Relaxed structures: Pca21 ZrO2(210) on P63mc GaN(11-20)

1 cell of ZrO2(210) on 2 of GaN(11-20), with [001] along [0001]; the film is strained by +1.9% and −3.5% in the plane and +1.1% along its normal. The learned potential PET-MAD placed the film on the substrate, for up to three pairs of terminations. DFT then relaxed up to 6 Å on each side of the interface, with the rest of the substrate held and the rest of the film rigid, and the same atoms of each slab alone.

The strained slab of Pca21 ZrO2(210) alone (64 O and 32 Zr atoms), relaxed in r2SCAN+rVV10:
96
Lattice="5.1828 0 0 0 11.0241 0 0 0 32" pbc="T T F"
O 2.583 1.107 6.761
O 2.865 6.521 6.834
Zr 3.682 10.668 7.445
Zr 1.676 5.188 7.628
O 2.432 9.116 7.619
O 2.907 3.636 7.777
O 4.974 8.96 7.77
O 0.333 3.53 7.887
O 0.248 0.379 8.212
Zr 1.578 1.97 8.278
Zr 3.685 7.519 8.368
O 0.178 6.198 8.57
Zr 1.112 9.629 9.201
O 2.827 0.017 9.258
O 2.751 5.708 9.357
Zr 4.095 3.95 9.46
O 2.681 2.426 9.977
O 2.469 8.2 10.061
O 0.064 2.274 10.172
O 5.041 8.101 10.247
O 0.549 4.664 10.599
Zr 1.181 6.556 10.633
Zr 3.889 0.856 10.917
O 0.439 10.687 10.883
O 3.187 4.155 11.634
Zr 1.326 3.058 11.685
O 3.064 10.201 11.949
Zr 3.835 8.361 11.951
O 2.535 6.723 12.255
O 5.145 6.606 12.444
O 2.551 1.538 12.472
O 5.128 1.446 12.63
O 0.522 8.972 12.91
Zr 1.258 10.84 12.949
Zr 3.835 5.148 13.235
O 0.546 4.069 13.251
Zr 1.244 7.335 14.04
O 3.136 8.412 14.023
Zr 3.849 1.643 14.326
O 3.117 3.512 14.364
O 2.538 0.01 14.646
O 2.551 5.875 14.835
O 5.145 10.943 14.806
O 5.128 5.783 14.992
O 0.522 2.285 15.273
Zr 1.258 4.153 15.312
O 0.546 8.406 15.614
Zr 3.835 9.485 15.597
Zr 1.244 0.648 16.403
O 3.136 1.725 16.386
Zr 3.849 5.98 16.689
O 3.117 7.849 16.727
O 2.538 4.347 17.009
O 5.145 4.256 17.169
O 2.551 10.212 17.197
O 5.128 10.12 17.355
O 0.522 6.622 17.636
Zr 1.258 8.49 17.675
O 0.546 1.719 17.977
Zr 3.835 2.798 17.96
O 3.136 6.062 18.749
Zr 1.244 4.985 18.766
O 3.117 1.162 19.09
Zr 3.849 10.317 19.052
O 2.538 8.684 19.372
O 5.145 8.593 19.532
O 2.551 3.525 19.56
O 5.128 3.433 19.718
Zr 1.241 1.779 20.04
O 0.477 10.957 20.045
Zr 3.918 7.076 20.309
O 0.595 5.988 20.369
Zr 1.3 9.278 21.076
O 3.032 10.472 21.117
Zr 3.774 3.584 21.356
O 3.135 5.473 21.397
O 2.454 2.037 21.745
O 2.659 7.859 21.83
O 5.069 1.942 21.923
O 0.094 7.718 22.033
Zr 1.502 6.191 22.536
O 0.166 4.427 22.636
O 0.236 10.122 22.729
Zr 3.706 0.507 22.789
O 2.774 3.933 23.426
Zr 1.097 2.615 23.62
Zr 4.164 8.157 23.724
O 2.85 9.76 23.79
O 2.925 6.601 24.121
O 2.387 1.175 24.222
O 0.311 6.501 24.222
O 5.034 1.031 24.369
Zr 4.272 4.939 24.361
Zr 1.093 10.491 24.532
O 0.287 3.625 25.171
O 0.004 9.034 25.245
